Relaxed structures: Fm-3m Xe(111) on P63/m Si3N4(0001)

3 cells of Xe(111) on 1 of Si3N4(0001), with [11-2] along [11-20]; the film is strained by +1.3% and +1.3% in the plane and −0.5% along its normal. The learned potential PET-MAD placed the film on the substrate, for up to three pairs of terminations. DFT then relaxed up to 6 Å on each side of the interface, with the rest of the substrate held and the rest of the film rigid, and the same atoms of each slab alone.

The interface (N52Si39Xe18), relaxed in r2SCAN+rVV10:
109
Lattice="7.5971 0 0 -3.7985 6.5793 0 0 0 51.84" pbc="T T F"
N -0.004 4.39 6.694
N 5.223 0.261 6.887
N 1.411 1.934 6.894
N 4.756 4.396 6.891
Si 0.042 2.711 7.161
Si -1.481 5.187 7.163
Si 1.431 5.266 7.158
Si 5.189 1.178 8.292
Si 2.226 1.498 8.294
Si 3.978 3.906 8.295
N 3.799 2.194 8.35
N -1.04 2.274 8.39
N 2.345 4.546 8.392
N -1.315 6.343 8.393
N 5.251 0.237 9.813
N 1.377 1.915 9.813
N -0.002 4.386 9.811
N 4.764 4.431 9.814
Si -0.185 2.654 9.865
Si 1.59 5.095 9.867
Si -1.41 5.412 9.867
Si 5.178 1.157 11.276
Si 2.211 1.518 11.276
N -1.023 2.185 11.29
N 3.799 2.193 11.28
Si 4.006 3.905 11.276
N 2.416 4.599 11.29
N -1.394 6.373 11.291
N 5.205 0.201 12.732
N 1.37 1.972 12.732
Si -0.215 2.672 12.732
N 0 4.386 12.732
N 4.821 4.407 12.732
Si 1.592 5.057 12.732
Si -1.377 5.43 12.732
Si 5.176 1.149 14.183
Si 2.206 1.522 14.183
N -1.022 2.172 14.183
N 3.799 2.193 14.183
Si 4.014 3.907 14.183
N 2.428 4.608 14.183
N -1.406 6.378 14.183
N 5.205 0.201 15.635
N 1.37 1.972 15.635
Si -0.215 2.672 15.635
N 0 4.386 15.635
N 4.821 4.407 15.635
Si 1.592 5.057 15.635
Si -1.377 5.43 15.635
Si 5.176 1.149 17.086
Si 2.206 1.522 17.086
N -1.022 2.172 17.086
N 3.799 2.193 17.086
Si 4.014 3.907 17.086
N 2.428 4.608 17.086
N -1.406 6.378 17.086
N 5.205 0.201 18.537
N 1.37 1.972 18.537
Si -0.215 2.672 18.537
N 0 4.386 18.537
N 4.821 4.407 18.537
Si 1.592 5.057 18.537
Si -1.377 5.43 18.537
Si 5.178 1.154 20
Si 2.209 1.519 20
N -1.02 2.182 19.986
N 3.799 2.193 19.994
Si 4.009 3.907 20
N 2.419 4.605 19.986
N -1.398 6.373 19.985
Si -0.187 2.658 21.418
Si 1.591 5.089 21.418
Si -1.403 5.414 21.418
N 5.239 0.232 21.461
N 1.38 1.927 21.461
N 0 4.387 21.466
N 4.777 4.422 21.461
N -1.032 2.249 22.89
N 3.799 2.194 22.944
N 2.368 4.561 22.89
N -1.334 6.351 22.89
Si 5.187 1.169 22.98
Si 2.218 1.505 22.979
Si 3.993 3.908 22.98
Si 1.456 5.238 24.15
Si 0.01 2.702 24.15
Si -1.464 5.222 24.15
N 5.216 0.244 24.384
N 1.402 1.943 24.384
N 4.78 4.396 24.384
N 0.001 4.387 24.57
Xe 2.504 0.051 27.083
Xe 6.299 2.156 27.08
Xe 2.578 4.393 27.087
Xe 5.058 0.016 30.665
Xe 1.261 2.212 30.664
Xe -2.536 4.402 30.665
Xe -0.003 0.017 34.2
Xe 3.795 2.21 34.2
Xe -0.003 4.403 34.2
Xe 2.529 0.017 37.718
Xe -1.27 2.21 37.718
Xe 2.529 4.403 37.718
Xe 5.042 0.025 41.304
Xe 1.244 2.218 41.304
Xe 5.042 4.412 41.304
Xe 3.787 2.189 44.907
Xe -0.011 4.383 44.907
Xe 3.787 6.576 44.907

The strained slab of Fm-3m Xe(111) alone (Xe18), relaxed in r2SCAN+rVV10:
18
Lattice="7.5971 0 0 -3.7985 6.5793 0 0 0 32" pbc="T T F"
Xe 2.504 0.001 7.069
Xe 6.304 2.194 7.073
Xe 2.503 4.387 7.073
Xe 5.037 0.016 10.654
Xe 1.239 2.212 10.653
Xe 5.037 4.405 10.655
Xe 0.004 0.017 14.225
Xe 3.803 2.21 14.225
Xe 0.004 4.403 14.225
Xe 2.537 0.017 17.742
Xe -1.262 2.21 17.742
Xe 2.537 4.403 17.742
Xe 5.05 0.026 21.328
Xe 1.251 2.219 21.328
Xe -2.548 4.412 21.328
Xe 3.795 2.19 24.931
Xe -0.004 4.383 24.931
Xe 3.795 6.576 24.931
